Relaxed structures from a DFT study of Ge on Al's site next to a vacancy of N in AlN (P63mc)

They can include metastable forms and reference structures, such as a clean host or a free molecule. Learned potentials proposed many of the starting structures, and made any amorphous part.

A periodic cell (Al149GeN149, charge +2), relaxed in DD-r2SCAN (23.6% exact exchange):
299
Lattice="15.468 0 0 -7.734 13.3956 0 0 0 14.8518" pbc="T T T"
Al 0.018 1.808 0.003
Al 3.098 1.787 -0.001
Al 6.186 1.787 -0.001
Al 9.27 1.776 0.009
Al 12.384 1.802 0.012
Al -1.549 4.471 -0.001
Al 1.547 4.465 -0.001
Al 4.642 4.46 -0.001
Al 10.826 4.468 0.001
Al -3.096 7.145 -0.001
Al -0.006 7.143 -0.001
Al 3.083 7.117 0.003
Al 6.192 7.126 0.002
Al 9.283 7.144 0
Al -4.64 9.821 0
Al -1.55 9.823 0.001
Al 1.538 9.807 0.012
Al 7.737 9.821 0.014
Al -6.169 12.507 0.002
Al 0.003 12.516 0.009
Al 4.618 9.676 0.065
Al 6.303 12.595 0.065
N -0.006 1.782 1.89
N 3.092 1.785 1.888
N 6.19 1.784 1.888
N 9.286 1.779 1.89
N 12.374 1.781 1.893
N -1.548 4.464 1.888
N 1.546 4.465 1.888
N 4.641 4.467 1.888
N 7.735 4.464 1.887
N 10.827 4.464 1.889
N -3.095 7.145 1.888
N 0 7.146 1.888
N 9.279 7.146 1.889
N 3.094 7.151 1.89
N 6.185 7.152 1.888
N -4.643 9.824 1.889
N -1.546 9.824 1.889
N 1.551 9.826 1.893
N 4.638 9.831 1.899
N 7.729 9.826 1.897
N -6.195 12.5 1.888
N -3.092 12.502 1.887
N 0.009 12.501 1.89
N 3.104 12.496 1.88
N 6.179 12.501 1.898
Al 1.55 0.895 2.479
Al 4.641 0.893 2.475
Al 7.731 0.895 2.481
Al 10.826 0.91 2.49
Al 13.921 0.911 2.503
Al 0 3.577 2.477
Al 3.094 3.572 2.475
Al 6.187 3.571 2.475
Al 9.28 3.575 2.476
Al 12.373 3.581 2.479
Al 1.542 6.249 2.477
Al 4.64 6.247 2.479
Al 7.737 6.249 2.476
Al -1.549 6.252 2.475
Al 10.828 6.252 2.476
Al -3.095 8.929 2.476
Al -0.008 8.926 2.479
Al 3.078 8.921 2.503
Al 6.201 8.922 2.5
Al 9.286 8.927 2.48
Al -4.637 11.608 2.476
Al -1.55 11.608 2.476
Al 1.531 11.602 2.49
Al 4.65 11.604 2.514
Al 7.748 11.602 2.5
N 1.546 0.893 4.366
N 4.64 0.893 4.364
N 7.734 0.893 4.365
N 10.829 0.883 4.371
N 13.92 0.888 4.381
N -0.001 3.571 4.365
N 3.093 3.572 4.364
N 6.187 3.572 4.364
N 9.281 3.57 4.364
N 12.374 3.57 4.366
N -1.547 6.251 4.364
N 1.547 6.252 4.365
N 4.64 6.252 4.366
N 7.732 6.252 4.364
N 10.826 6.251 4.364
N -3.094 8.931 4.364
N 0.001 8.932 4.366
N 3.097 8.933 4.381
N 6.182 8.934 4.38
N 9.278 8.932 4.367
N -4.642 11.61 4.364
N -1.545 11.61 4.364
N 1.556 11.613 4.371
N 4.64 11.61 4.385
N 7.728 11.612 4.38
Al -3.095 7.145 4.95
Al 0.006 1.79 4.956
Al 3.096 1.787 4.951
Al 6.185 1.787 4.951
Al 9.275 1.788 4.952
Al 12.373 1.792 4.958
Al -1.547 4.467 4.951
Al 1.547 4.465 4.95
Al 4.64 4.463 4.951
Al 7.733 4.464 4.95
Al 10.826 4.467 4.951
Al -0.002 7.143 4.951
Al 3.093 7.136 4.956
Al 6.187 7.137 4.956
Al 9.281 7.143 4.952
Al -4.639 9.824 4.952
Al -1.55 9.823 4.951
Al 1.541 9.821 4.958
Al 4.64 9.821 4.979
Al 7.739 9.82 4.961
Al -6.181 12.506 4.956
Al -3.094 12.504 4.95
Al -0.005 12.506 4.952
Al 3.093 12.503 4.98
Al 6.189 12.504 4.979
N 0.002 1.787 6.844
N 3.094 1.786 6.841
N 6.187 1.786 6.842
N 9.278 1.787 6.84
N 12.373 1.789 6.845
N -1.547 4.466 6.841
N 1.547 4.465 6.84
N 4.64 4.465 6.841
N 7.733 4.465 6.84
N 10.826 4.466 6.841
N -3.095 7.145 6.84
N -0.001 7.144 6.841
N 3.093 7.141 6.844
N 6.186 7.142 6.844
N 9.279 7.144 6.842
N -4.641 9.824 6.842
N -1.548 9.824 6.841
N 1.543 9.822 6.845
N 7.735 9.822 6.848
N -6.186 12.504 6.844
N -3.094 12.503 6.84
N -0.002 12.504 6.84
N 4.639 9.829 6.876
N 3.098 12.5 6.876
N 6.182 12.5 6.876
Al 1.551 0.895 7.427
Al 4.64 0.893 7.425
Al 7.73 0.895 7.425
Al 10.824 0.909 7.422
Al 13.924 0.908 7.423
Al 0.001 3.577 7.425
Al 3.094 3.572 7.425
Al 6.186 3.572 7.425
Al 9.279 3.576 7.424
Al 12.373 3.581 7.425
Al 1.543 6.248 7.425
Al 4.64 6.246 7.427
Al 7.736 6.248 7.426
Al -1.549 6.252 7.424
Al 10.827 6.252 7.424
Al -3.095 8.929 7.424
Al -0.008 8.927 7.425
Al 3.082 8.92 7.423
Al 6.197 8.92 7.425
Al 9.286 8.927 7.427
Al -4.637 11.609 7.426
Al -1.552 11.609 7.424
Al 1.531 11.604 7.422
Al 7.748 11.606 7.425
Al 4.641 11.609 7.459
N 1.547 0.893 9.32
N 4.64 0.892 9.318
N 7.734 0.893 9.32
N 10.823 0.911 9.312
N 13.924 0.909 9.315
N -0.001 3.576 9.317
N 3.093 3.572 9.317
N 6.187 3.572 9.318
N 9.279 3.576 9.317
N 12.373 3.577 9.317
N 1.543 6.249 9.317
N 7.735 6.249 9.319
N -1.549 6.252 9.316
N 4.64 6.251 9.32
N 10.827 6.252 9.316
N -3.095 8.93 9.316
N -0.005 8.928 9.317
N 3.081 8.92 9.315
N 6.196 8.92 9.317
N 9.282 8.929 9.319
N -4.638 11.609 9.319
N -1.551 11.609 9.317
N 1.529 11.604 9.312
N 7.747 11.606 9.317
N 4.639 11.61 9.418
Al 3.038 12.535 9.844
Al 0.01 1.799 9.898
Al 3.096 1.788 9.9
Al 6.184 1.788 9.899
Al 9.271 1.799 9.898
Al 12.374 1.8 9.894
Al -1.547 4.47 9.898
Al 1.547 4.464 9.898
Al 4.64 4.461 9.9
Al 7.732 4.465 9.9
Al 10.825 4.471 9.898
Al -3.095 7.145 9.898
Al -0.005 7.141 9.898
Al 3.087 7.129 9.898
Al 6.192 7.13 9.901
Al 9.283 7.143 9.9
Al -4.638 9.822 9.9
Al -1.553 9.822 9.898
Al 1.534 9.816 9.894
Al 4.638 9.763 9.856
Al 7.743 9.818 9.898
Al -6.173 12.505 9.901
Al -3.094 12.504 9.9
Al -0.017 12.505 9.898
Al 6.239 12.534 9.856
N -0.001 1.787 11.793
N 3.094 1.785 11.793
N 6.189 1.785 11.792
N 9.283 1.785 11.796
N 12.372 1.785 11.791
N -1.548 4.465 11.792
N 1.547 4.465 11.791
N 4.641 4.465 11.793
N 7.734 4.464 11.794
N 10.826 4.465 11.792
N -3.096 7.145 11.791
N -0.001 7.145 11.792
N 3.092 7.144 11.793
N 6.186 7.147 11.797
N 9.278 7.146 11.793
N -4.643 9.824 11.793
N -1.548 9.824 11.792
N 1.547 9.826 11.791
N 4.635 9.805 11.783
N 7.728 9.827 11.794
N -6.191 12.502 11.797
N -3.093 12.502 11.794
N 0.002 12.501 11.796
N 3.066 12.518 11.761
N 6.2 12.516 11.783
Al 4.631 11.615 11.888
Al 1.55 0.896 12.373
Al 4.641 0.893 12.374
Al 7.73 0.895 12.373
Al 10.827 0.904 12.353
Al 13.923 0.913 12.364
Al 0 3.579 12.371
Al 3.094 3.572 12.374
Al 6.187 3.571 12.374
Al 9.281 3.575 12.374
Al 12.373 3.581 12.37
Al 1.541 6.247 12.371
Al 4.639 6.246 12.373
Al 7.737 6.249 12.373
Al -1.551 6.253 12.372
Al 10.827 6.253 12.373
Al -3.096 8.929 12.373
Al -0.009 8.927 12.37
Al 3.077 8.919 12.364
Al 6.195 8.925 12.367
Al 9.284 8.928 12.374
Al -4.637 11.608 12.373
Al -1.55 11.608 12.374
Al 1.537 11.604 12.353
Al 7.742 11.605 12.367
N 10.847 0.842 14.269
N 1.542 0.891 14.268
N 4.642 0.891 14.266
N 7.741 0.889 14.266
N 13.917 0.899 14.261
N -0.004 3.576 14.264
N 3.093 3.572 14.266
N 6.19 3.571 14.266
N 9.29 3.554 14.267
N 12.37 3.564 14.264
N -1.55 6.253 14.264
N 1.541 6.252 14.264
N 4.639 6.256 14.268
N 7.735 6.252 14.266
N 10.825 6.251 14.265
N -3.095 8.932 14.265
N 0.004 8.938 14.264
N 3.086 8.931 14.261
N 9.27 8.936 14.268
N 6.172 8.954 14.266
N -4.641 11.608 14.266
N -1.527 11.61 14.267
N 1.6 11.618 14.269
N 7.706 11.611 14.266
Ge 3.23 12.423 14.83
Al 7.737 4.459 14.85
Al -3.087 12.503 14.85

A periodic cell (Al149GeN149, charge +1, net moment 1 μB), relaxed in DD-r2SCAN (23.6% exact exchange):
299
Lattice="15.468 0 0 -7.734 13.3956 0 0 0 14.8518" pbc="T T T"
Al 3.089 1.789 -0.001
Al 6.173 1.794 0.003
Al 9.248 1.799 0.017
Al 12.375 1.784 0.009
Al -1.548 4.464 -0.001
Al 4.635 4.467 -0.001
Al 7.732 4.463 0.001
Al 10.827 4.462 0.002
Al -3.09 7.142 0
Al 0.001 7.146 -0.001
Al 6.198 7.122 0.002
Al 9.288 7.138 -0.001
Al -4.631 9.82 -0.001
Al -1.545 9.825 0.002
Al 1.548 9.823 0.009
Al -6.162 12.504 0.002
Al -3.093 12.505 0.001
Al -0.028 12.524 0.017
Ge 3.146 12.472 0.01
N -0.011 1.779 1.884
N 3.086 1.788 1.889
N 6.179 1.79 1.894
N 9.267 1.793 1.9
N 12.363 1.781 1.892
N -1.55 4.463 1.889
N 1.542 4.467 1.888
N 4.635 4.47 1.889
N 7.729 4.468 1.892
N 10.825 4.463 1.892
N -3.093 7.144 1.89
N 0 7.148 1.889
N 6.184 7.149 1.89
N 9.281 7.143 1.89
N 3.094 7.158 1.884
N -4.64 9.824 1.89
N -1.547 9.826 1.892
N 1.545 9.835 1.892
N 4.641 9.85 1.857
N 7.736 9.822 1.884
N -6.193 12.502 1.89
N -3.099 12.505 1.892
N -0.013 12.51 1.9
N 3.057 12.524 1.928
N 6.165 12.488 1.857
Al 1.543 0.894 2.475
Al 4.633 0.896 2.478
Al 7.72 0.901 2.49
Al 10.81 0.926 2.502
Al 13.912 0.891 2.471
Al -0.003 3.571 2.473
Al 3.089 3.574 2.475
Al 6.181 3.577 2.478
Al 9.274 3.583 2.483
Al 12.372 3.576 2.479
Al -1.547 6.251 2.475
Al 1.546 6.254 2.473
Al 4.638 6.254 2.475
Al 7.733 6.254 2.477
Al 10.828 6.252 2.476
Al -3.094 8.929 2.476
Al -0.004 8.93 2.479
Al 3.091 8.939 2.471
Al 6.192 8.933 2.47
Al 9.285 8.928 2.475
Al -4.643 11.608 2.477
Al -1.56 11.61 2.483
Al 1.509 11.608 2.502
Al 4.632 11.614 2.489
Al 7.733 11.604 2.47
N 1.542 0.893 4.364
N 4.636 0.894 4.368
N 7.729 0.895 4.376
N 10.822 0.897 4.38
N 13.915 0.887 4.36
N -0.003 3.57 4.363
N 3.091 3.574 4.365
N 6.184 3.575 4.368
N 9.278 3.574 4.371
N 12.373 3.57 4.367
N -1.547 6.251 4.365
N 1.547 6.254 4.363
N 4.637 6.255 4.364
N 7.732 6.254 4.366
N 10.827 6.251 4.366
N -3.094 8.931 4.366
N 0.001 8.933 4.367
N 3.096 8.938 4.36
N 6.18 8.937 4.359
N 9.278 8.931 4.364
N -4.644 11.61 4.366
N -1.55 11.611 4.371
N 1.54 11.612 4.38
N 4.632 11.614 4.367
N 7.725 11.612 4.359
Al -0.003 1.786 4.949
Al 1.544 4.466 4.949
Al 3.092 7.147 4.949
Al 6.185 7.146 4.948
Al 7.733 9.824 4.947
Al -6.19 12.504 4.948
Al 3.09 1.788 4.951
Al 6.18 1.79 4.956
Al 9.273 1.792 4.964
Al 12.374 1.788 4.958
Al -1.547 4.466 4.951
Al 4.636 4.467 4.951
Al 7.73 4.468 4.954
Al 10.826 4.467 4.954
Al -3.094 7.144 4.951
Al -0.001 7.144 4.951
Al 9.281 7.145 4.95
Al -4.641 9.823 4.95
Al -1.549 9.824 4.954
Al 1.545 9.823 4.958
Al 4.638 9.825 4.958
Al -3.099 12.504 4.954
Al -0.009 12.506 4.964
Al 3.086 12.507 4.965
Al 6.185 12.503 4.958
N -0.003 1.785 6.84
N 3.091 1.787 6.841
N 6.185 1.787 6.845
N 12.373 1.785 6.848
N -1.548 4.465 6.842
N 1.545 4.466 6.84
N 4.638 4.467 6.841
N 7.733 4.465 6.843
N 10.827 4.464 6.844
N -3.093 7.144 6.841
N 0 7.145 6.842
N 3.093 7.147 6.84
N 6.186 7.146 6.839
N 9.281 7.144 6.841
N -4.64 9.823 6.841
N -1.546 9.824 6.844
N 1.547 9.825 6.848
N 4.64 9.825 6.848
N 7.734 9.823 6.838
N -6.189 12.502 6.839
N -3.094 12.503 6.843
N 6.185 12.502 6.848
N 9.28 1.786 6.852
N -0.001 12.503 6.852
N 3.094 12.502 6.854
Al 1.546 0.893 7.423
Al 4.638 0.894 7.427
Al 7.73 0.895 7.432
Al 10.826 0.895 7.434
Al 13.922 0.896 7.428
Al -0.001 3.573 7.425
Al 3.092 3.573 7.425
Al 6.185 3.574 7.427
Al 9.28 3.575 7.429
Al 12.374 3.574 7.428
Al -1.547 6.251 7.425
Al 1.546 6.251 7.425
Al 4.639 6.251 7.423
Al 7.735 6.251 7.424
Al 10.828 6.251 7.426
Al -3.093 8.929 7.426
Al -0.002 8.929 7.428
Al 3.092 8.928 7.428
Al 6.191 8.928 7.423
Al 9.283 8.929 7.423
Al -4.64 11.609 7.424
Al -1.55 11.609 7.429
Al 1.544 11.61 7.434
Al 4.641 11.609 7.433
Al 7.738 11.607 7.423
N 1.546 0.892 9.316
N 4.64 0.893 9.318
N 7.733 0.893 9.323
N 10.829 0.888 9.33
N 13.922 0.893 9.321
N 0 3.571 9.317
N 3.093 3.572 9.316
N 6.186 3.572 9.318
N 9.282 3.57 9.321
N 12.375 3.57 9.32
N 7.736 6.249 9.315
N 10.83 6.249 9.317
N -1.545 6.25 9.317
N 1.547 6.251 9.317
N 4.64 6.251 9.316
N -3.091 8.929 9.317
N 0.002 8.931 9.32
N 3.094 8.929 9.321
N 6.192 8.927 9.316
N 9.285 8.928 9.314
N -4.637 11.608 9.315
N -1.545 11.609 9.321
N 1.551 11.611 9.33
N 4.646 11.606 9.333
N 7.739 11.607 9.316
Al 0.004 1.788 9.899
Al 3.094 1.787 9.899
Al 6.184 1.787 9.901
Al 9.278 1.787 9.902
Al 12.376 1.788 9.901
Al -1.546 4.466 9.9
Al 1.547 4.465 9.9
Al 4.64 4.464 9.899
Al 7.734 4.464 9.9
Al 10.828 4.465 9.901
Al -3.092 7.143 9.9
Al 0 7.143 9.9
Al 3.094 7.139 9.899
Al 6.191 7.137 9.897
Al 9.284 7.141 9.898
Al -4.637 9.822 9.898
Al -1.547 9.823 9.901
Al 1.545 9.821 9.901
Al 4.645 9.81 9.884
Al 7.742 9.819 9.896
Al -6.18 12.503 9.897
Al -3.093 12.503 9.9
Al -0.003 12.504 9.902
Al 3.097 12.5 9.901
Al 6.201 12.505 9.884
N -0.001 1.784 11.794
N 3.093 1.787 11.791
N 6.186 1.786 11.794
N 9.283 1.779 11.797
N 12.373 1.781 11.798
N -1.547 4.463 11.793
N 1.546 4.466 11.793
N 4.639 4.465 11.791
N 7.735 4.46 11.792
N 10.828 4.461 11.794
N -3.091 7.143 11.792
N 0.002 7.145 11.793
N 3.095 7.145 11.794
N 6.192 7.137 11.788
N 9.284 7.14 11.79
N -4.635 9.822 11.79
N -1.543 9.825 11.794
N 1.55 9.827 11.798
N 4.649 9.806 11.791
N 7.742 9.819 11.788
N -6.179 12.502 11.788
N -3.089 12.504 11.792
N 0.007 12.504 11.797
N 3.12 12.487 11.824
N 6.206 12.503 11.791
Al 4.684 11.584 12.294
Al 1.55 0.892 12.373
Al 4.639 0.894 12.375
Al 7.729 0.896 12.378
Al 10.827 0.895 12.368
Al 13.923 0.897 12.366
Al 0 3.572 12.374
Al 3.093 3.572 12.374
Al 6.185 3.573 12.375
Al 9.281 3.571 12.376
Al 12.375 3.573 12.375
Al 4.643 6.248 12.373
Al 7.74 6.245 12.373
Al 10.831 6.248 12.375
Al -1.546 6.25 12.375
Al 1.547 6.25 12.374
Al -3.089 8.928 12.375
Al -0.001 8.929 12.375
Al 3.091 8.926 12.366
Al 6.208 8.915 12.37
Al 9.292 8.924 12.373
Al -4.632 11.607 12.373
Al -1.546 11.61 12.376
Al 1.544 11.609 12.368
Al 7.758 11.599 12.37
N 1.543 0.89 14.265
N 4.635 0.894 14.268
N 7.722 0.9 14.272
N 10.8 0.897 14.279
N 13.899 0.855 14.26
N -0.006 3.563 14.267
N 3.09 3.574 14.266
N 6.183 3.576 14.268
N 9.28 3.569 14.268
N 12.373 3.559 14.268
N -1.543 6.249 14.267
N 7.742 6.243 14.265
N 10.834 6.245 14.267
N 1.552 6.26 14.267
N 4.641 6.255 14.265
N -3.085 8.928 14.267
N 0.01 8.938 14.268
N 6.218 8.901 14.259
N 9.295 8.922 14.264
N 3.116 8.968 14.26
N -4.629 11.606 14.265
N -1.544 11.611 14.268
N 1.53 11.631 14.279
N 7.775 11.597 14.259
Al -0.002 1.777 14.848
Al 1.544 4.466 14.85
Al 3.1 7.151 14.848
Al 4.694 9.795 14.83
Al 7.756 9.811 14.848
Al 6.238 12.47 14.83

A periodic cell (Al149GeN149), relaxed in DD-r2SCAN (23.6% exact exchange):
299
Lattice="15.468 0 0 -7.734 13.3956 0 0 0 14.8518" pbc="T T T"
Al 3.093 1.786 0
Al -1.55 4.461 0
Al 1.546 4.466 0
Al 4.64 4.466 0
Al 7.736 4.461 0
Al 10.827 4.46 -0.001
Al -3.094 7.144 0.001
Al 0.002 7.149 0
Al 6.184 7.149 0
Al 9.28 7.144 0.001
Al -4.641 9.824 0.001
Al -1.543 9.826 -0.001
Al 7.729 9.826 -0.001
Al -6.193 12.503 0
Al -3.089 12.503 0
Ge 3.094 12.502 0.057
N 9.317 1.734 1.892
N 12.336 1.734 1.892
N -0.015 1.778 1.891
N 3.093 1.784 1.891
N 6.201 1.778 1.891
N -1.556 4.454 1.891
N 1.544 4.466 1.891
N 4.642 4.466 1.891
N 7.742 4.454 1.891
N 10.827 4.456 1.89
N -3.094 7.144 1.891
N 9.28 7.144 1.891
N 0.005 7.158 1.891
N 3.093 7.161 1.891
N 6.181 7.158 1.891
N -4.641 9.824 1.891
N -1.539 9.828 1.89
N 7.725 9.828 1.89
N 1.572 9.882 1.892
N 4.614 9.882 1.892
N -6.202 12.501 1.891
N -3.08 12.501 1.891
N 0.063 12.496 1.892
N 6.123 12.496 1.892
Al 1.541 0.892 2.474
Al 4.645 0.892 2.474
Al 7.75 0.884 2.483
Al 13.904 0.883 2.483
Al 9.291 3.548 2.474
Al 12.362 3.548 2.474
Al -0.004 3.568 2.474
Al 3.093 3.572 2.474
Al 6.19 3.568 2.474
Al 10.827 6.247 2.474
Al -1.546 6.251 2.471
Al 1.548 6.256 2.474
Al 4.638 6.256 2.474
Al 7.732 6.251 2.471
Al -3.09 8.933 2.474
Al 3.093 8.95 2.483
Al 9.276 8.933 2.474
Al 0.015 8.953 2.475
Al 6.171 8.953 2.474
Al -4.641 11.611 2.471
Al -1.521 11.612 2.474
Al 7.706 11.612 2.474
Al 10.827 0.804 2.578
Al 1.624 11.654 2.578
Al 4.562 11.655 2.578
N 1.546 0.894 4.364
N 4.639 0.894 4.364
N 7.735 0.892 4.375
N 13.919 0.892 4.375
N 0 3.572 4.364
N 3.093 3.572 4.365
N 6.186 3.572 4.364
N 9.276 3.573 4.364
N 12.378 3.573 4.364
N -1.547 6.251 4.361
N 1.547 6.251 4.364
N 4.639 6.251 4.364
N 7.733 6.251 4.361
N 10.827 6.25 4.364
N -3.093 8.931 4.364
N 0 8.927 4.364
N 3.093 8.932 4.375
N 6.185 8.927 4.364
N 9.279 8.931 4.364
N -4.641 11.61 4.361
N -1.55 11.613 4.364
N 7.736 11.613 4.364
N 10.827 0.94 4.454
N 1.506 11.586 4.454
N 4.68 11.587 4.454
Al 3.093 1.787 4.949
Al -1.546 4.468 4.947
Al 1.546 4.465 4.949
Al 4.639 4.465 4.949
Al 7.732 4.468 4.947
Al 10.827 4.463 4.948
Al -3.094 7.144 4.947
Al -0.002 7.142 4.947
Al 6.188 7.142 4.947
Al 9.28 7.144 4.947
Al -4.641 9.824 4.947
Al -1.546 9.825 4.948
Al 7.732 9.825 4.948
Al -6.185 12.503 4.947
Al -3.097 12.503 4.947
Al 3.093 12.503 4.913
Al 0.002 1.788 4.95
Al 6.184 1.788 4.951
Al 9.269 1.801 4.981
Al 12.385 1.801 4.981
Al 3.093 7.142 4.951
Al 1.539 9.806 4.981
Al 4.647 9.806 4.981
Al -0.019 12.505 4.981
Al 6.205 12.505 4.981
N 0.005 1.79 6.84
N 3.093 1.787 6.841
N 6.18 1.79 6.84
N -1.546 4.468 6.839
N 1.547 4.465 6.841
N 4.639 4.465 6.841
N 7.731 4.468 6.839
N 10.827 4.467 6.839
N -3.094 7.144 6.84
N -0.002 7.141 6.839
N 3.093 7.137 6.84
N 6.188 7.141 6.839
N 9.28 7.144 6.84
N -4.641 9.824 6.84
N -1.549 9.823 6.839
N 7.735 9.823 6.839
N -6.185 12.503 6.839
N -3.097 12.503 6.839
N 3.093 12.503 6.837
N 9.267 1.796 6.862
N 12.387 1.796 6.862
N 1.544 9.808 6.862
N 4.642 9.808 6.862
N -0.015 12.509 6.862
N 6.201 12.509 6.862
Al 1.548 0.893 7.426
Al 4.638 0.893 7.426
Al 7.723 0.899 7.433
Al 10.827 0.894 7.407
Al 13.93 0.899 7.432
Al 0 3.574 7.426
Al 3.093 3.572 7.426
Al 6.186 3.574 7.426
Al 9.278 3.581 7.43
Al 12.376 3.581 7.43
Al 1.545 6.25 7.426
Al 4.641 6.25 7.426
Al -1.548 6.252 7.426
Al 7.733 6.252 7.426
Al 10.827 6.253 7.425
Al -3.095 8.93 7.425
Al -0.007 8.924 7.43
Al 3.093 8.919 7.432
Al 6.193 8.924 7.43
Al 9.281 8.93 7.425
Al -4.641 11.609 7.426
Al -1.556 11.607 7.43
Al 1.545 11.609 7.407
Al 4.64 11.609 7.407
Al 7.742 11.607 7.43
N 1.548 0.893 9.318
N 4.638 0.893 9.318
N 7.725 0.898 9.315
N 10.827 0.901 9.302
N 13.929 0.898 9.315
N 0 3.574 9.318
N 3.093 3.572 9.318
N 6.186 3.574 9.318
N 9.28 3.582 9.317
N 12.374 3.582 9.317
N -1.548 6.252 9.318
N 1.545 6.25 9.318
N 4.641 6.25 9.318
N 7.734 6.252 9.318
N 10.827 6.253 9.317
N -3.096 8.93 9.317
N -0.009 8.925 9.317
N 3.093 8.921 9.315
N 6.195 8.925 9.317
N 9.282 8.93 9.317
N -4.641 11.609 9.318
N -1.556 11.605 9.317
N 1.539 11.606 9.302
N 4.646 11.606 9.302
N 7.742 11.605 9.317
Al 0.003 1.788 9.903
Al 3.093 1.786 9.902
Al 6.183 1.788 9.903
Al 9.276 1.791 9.88
Al 12.378 1.791 9.88
Al -1.547 4.467 9.904
Al 1.546 4.465 9.902
Al 4.64 4.465 9.902
Al 7.732 4.467 9.904
Al 10.827 4.468 9.903
Al -3.094 7.145 9.902
Al -0.002 7.143 9.904
Al 3.093 7.14 9.903
Al 6.188 7.143 9.904
Al 9.28 7.145 9.902
Al -4.641 9.823 9.902
Al -1.55 9.822 9.903
Al 1.544 9.817 9.88
Al 4.642 9.817 9.88
Al 7.736 9.822 9.903
Al -6.186 12.502 9.904
Al -3.096 12.502 9.904
Al -0.007 12.504 9.88
Al 3.093 12.503 9.855
Al 6.193 12.504 9.88
N 3.093 12.503 11.734
N 0.002 1.788 11.794
N 3.093 1.786 11.794
N 6.184 1.788 11.794
N 9.272 1.791 11.766
N 12.382 1.791 11.766
N -1.547 4.466 11.796
N 1.546 4.465 11.794
N 4.64 4.465 11.794
N 7.733 4.466 11.796
N 10.827 4.465 11.795
N -3.094 7.144 11.795
N -0.001 7.144 11.796
N 3.093 7.141 11.794
N 6.187 7.144 11.796
N 9.28 7.144 11.795
N -4.641 9.824 11.795
N -1.547 9.824 11.795
N 1.547 9.814 11.766
N 4.639 9.814 11.766
N 7.733 9.824 11.795
N -6.187 12.502 11.796
N -3.095 12.502 11.796
N -0.009 12.508 11.766
N 6.195 12.508 11.766
Al 10.827 0.892 12.302
Al 1.547 11.61 12.302
Al 4.639 11.61 12.301
Al 1.546 0.893 12.378
Al 4.64 0.893 12.378
Al 7.735 0.892 12.362
Al 13.919 0.892 12.362
Al 0 3.572 12.378
Al 3.093 3.572 12.377
Al 6.186 3.572 12.378
Al 9.28 3.567 12.373
Al 12.374 3.567 12.373
Al -1.547 6.251 12.38
Al 1.546 6.251 12.378
Al 4.64 6.251 12.378
Al 7.733 6.251 12.379
Al 10.827 6.25 12.378
Al -3.093 8.931 12.378
Al 0.004 8.933 12.373
Al 3.093 8.932 12.362
Al 6.182 8.933 12.373
Al 9.279 8.931 12.378
Al -4.641 11.61 12.38
Al -1.543 11.612 12.373
Al 7.729 11.612 12.373
N 10.827 0.908 14.17
N 1.533 11.602 14.17
N 4.653 11.602 14.17
N 1.544 0.893 14.27
N 4.642 0.893 14.27
N 7.74 0.889 14.26
N 13.914 0.889 14.26
N -0.001 3.57 14.27
N 3.093 3.572 14.269
N 6.187 3.57 14.27
N 9.282 3.561 14.27
N 12.372 3.561 14.27
N 10.827 6.248 14.27
N -1.546 6.251 14.272
N 1.548 6.253 14.27
N 4.638 6.253 14.27
N 7.732 6.251 14.272
N -3.092 8.932 14.27
N 0.008 8.937 14.27
N 3.093 8.938 14.26
N 6.178 8.937 14.269
N 9.278 8.932 14.27
N -4.641 11.611 14.272
N -1.537 11.614 14.27
N 7.723 11.614 14.269
Al -0.007 1.782 14.85
Al 6.193 1.782 14.85
Al 9.29 1.771 14.844
Al 12.363 1.771 14.844
Al 3.093 7.152 14.85
Al 1.555 9.84 14.844
Al 4.631 9.84 14.844
Al 0.018 12.502 14.844
Al 6.168 12.502 14.844
